Relaxed surfaces of LiVMoO6 (P-1)

Miller indices refer to the conventional cell with roughly a = 5.0 Å, b = 7.3 Å, c = 6.6 Å, alpha = 90.0°, beta = 110.1°, gamma = 68.7°. A slab's termination, or an adsorbate's site, needn't be the most stable one. Unless it was free, the lattice is the bulk crystal's, which may come from another functional.

A (101) slab (8 Li, 8 Mo, 48 O and 8 V atoms), relaxed in r2SCAN:
72
Lattice="7.2096 0 0 1.8302 9.4913 0 0 0 27.2075" pbc="T T F"
O 5.428 2.912 7.109
O 1.808 3.119 7.355
O 1.881 7.779 8.427
O 5.41 7.931 8.409
O 1.802 0.436 8.814
O 5.438 0.38 8.772
V 1.822 2.563 8.826
Mo 5.41 2.615 8.755
O 3.628 1.977 9.029
O 7.212 1.992 9.059
Mo 1.849 9.315 9.189
V 5.448 9.361 9.176
Li 1.85 5.927 9.344
Li 5.403 6.212 9.323
O 5.415 4.202 9.473
O 1.817 3.944 9.835
O 7.256 6.408 10.336
O 3.606 6.476 10.406
O 5.483 9.03 10.771
O 1.808 8.981 10.855
O 5.402 2.019 11.264
O 1.835 1.726 11.416
O 3.625 3.996 11.836
O 7.232 3.927 11.932
V 3.623 6.069 11.977
Mo 7.226 6.132 12.041
Li 5.359 0.189 12.128
Mo 1.837 3.316 12.062
V 5.406 3.415 12.147
Li 4.043 9.349 12.127
O 5.427 5.524 12.197
O 1.82 5.587 12.267
O 7.175 7.699 12.749
O 3.673 7.485 12.873
O 3.639 0.539 13.49
O 7.051 0.505 13.463
O 5.359 3.017 13.718
O 1.946 3.051 13.745
O 7.155 5.562 14.334
O 3.653 5.348 14.459
O 1.798 7.46 14.94
O 5.401 7.523 15.011
V 3.592 0.141 15.061
Mo 7.161 0.24 15.145
Li 3.639 3.367 15.08
Li 6.785 3.698 15.08
Mo 3.602 6.915 15.166
V 7.204 6.977 15.231
O 3.596 9.12 15.275
O 7.202 9.051 15.372
O 7.162 1.83 15.791
O 3.595 1.537 15.944
O 5.345 4.017 16.436
O 1.81 4.066 16.353
O 7.221 6.571 16.802
O 3.572 6.639 16.871
O 1.801 9.103 17.373
O 5.413 8.845 17.734
Li 5.425 6.835 17.885
Li 1.769 7.12 17.863
Mo 1.769 3.732 18.018
V 5.38 3.686 18.032
O 1.785 1.564 18.148
O 5.369 1.578 18.179
V 7.175 0.992 18.381
O 7.196 3.12 18.394
O 3.559 3.176 18.435
Mo 3.587 0.941 18.452
O 5.418 5.116 18.798
O 1.737 5.268 18.78
O 7.189 0.437 19.852
O 3.569 0.643 20.098

A (001) slab (4 Li, 4 Mo, 24 O and 4 V atoms), relaxed in r2SCAN:
36
Lattice="5.0182 0 0 2.4495 6.7365 0 0 0 26.8104" pbc="T T F"
Li 5.647 5.957 7.716
O 3.598 1.104 7.863
O 2.282 4.94 7.886
O 5.821 2.256 8.867
O 4.51 5.538 9.156
Mo 4.313 1.625 9.336
V 2.936 4.987 9.358
O 3.304 3.173 9.82
O 7.166 6.591 9.987
O 2.678 0.992 10.744
O 6.455 4.398 10.657
V 1.835 2.625 11.221
Mo 5.506 5.939 11.301
O 5.293 2.087 11.49
O 3.979 5.3 11.783
O 2.506 2.918 12.662
O 6.328 6.192 12.77
Li 4.469 1.927 13.321
Li 2.998 4.81 13.49
O 1.14 0.545 14.04
O 4.962 3.818 14.148
O 3.488 1.437 15.028
O 2.175 4.65 15.321
Mo 1.961 0.798 15.509
V 5.633 4.111 15.59
O 4.79 5.745 16.067
O 1.012 2.339 16.154
O 0.301 0.145 16.823
O 4.163 3.563 16.99
V 4.531 1.749 17.453
Mo 3.155 5.112 17.474
O 2.958 1.199 17.654
O 1.647 4.481 17.944
O 5.186 1.796 18.924
O 3.87 5.632 18.947
Li 1.821 0.779 19.094

A (11-1) slab (6 Li, 6 Mo, 36 O and 6 V atoms), relaxed in r2SCAN:
54
Lattice="6.7886 0 0 -0.1119 7.1671 0 0 0 26.6658" pbc="T T F"
O 0.077 0.081 6.169
O 2.601 6.869 7.382
Mo 0.972 0.336 7.575
O 2.196 4.205 7.953
O 0.796 2.097 8.075
O 4.644 5.173 8.235
Li 5.585 3.492 8.387
V 3.109 5.537 8.528
O 0.224 6.512 8.825
O 4.24 2.368 9.177
V 1.46 3.223 9.448
O 0.028 3.85 9.876
O 3.267 6.938 9.957
O 2.594 4.644 10.217
Li 6.216 5.895 10.481
Mo 4.17 1.363 10.58
O 1.928 2.079 10.602
O 5.801 0.874 10.767
O 4.818 5.144 11.646
O 0.939 6.307 11.697
Mo 2.572 5.795 11.756
Li 0.545 1.603 12.145
O 4.166 2.54 12.134
O 3.475 0.232 12.373
O 6.653 3.553 12.747
V 5.108 4.009 12.851
O 2.602 4.707 13.089
O 6.04 0.776 13.576
V 3.534 1.473 13.815
O 1.99 1.929 13.919
O 5.167 5.251 14.293
O 4.477 2.943 14.532
Li 1.309 3.88 14.52
Mo 5.959 6.855 14.91
O 3.825 0.338 15.02
O 0.803 6.343 14.969
O 2.842 4.609 15.899
O 6.714 3.403 16.064
Mo 4.473 4.12 16.086
Li 2.315 6.755 16.184
O 6.049 0.838 16.449
O 5.264 5.712 16.709
O 1.826 1.632 16.79
V 0.394 2.26 17.218
O 4.403 3.115 17.489
O 1.518 6.138 17.841
V 5.421 7.113 18.138
Li 3.057 1.99 18.279
O 3.998 0.31 18.431
O 1.058 3.385 18.591
O 6.447 1.277 18.713
Mo 0.882 5.147 19.091
O 5.93 5.781 19.284
O 1.777 5.401 20.497
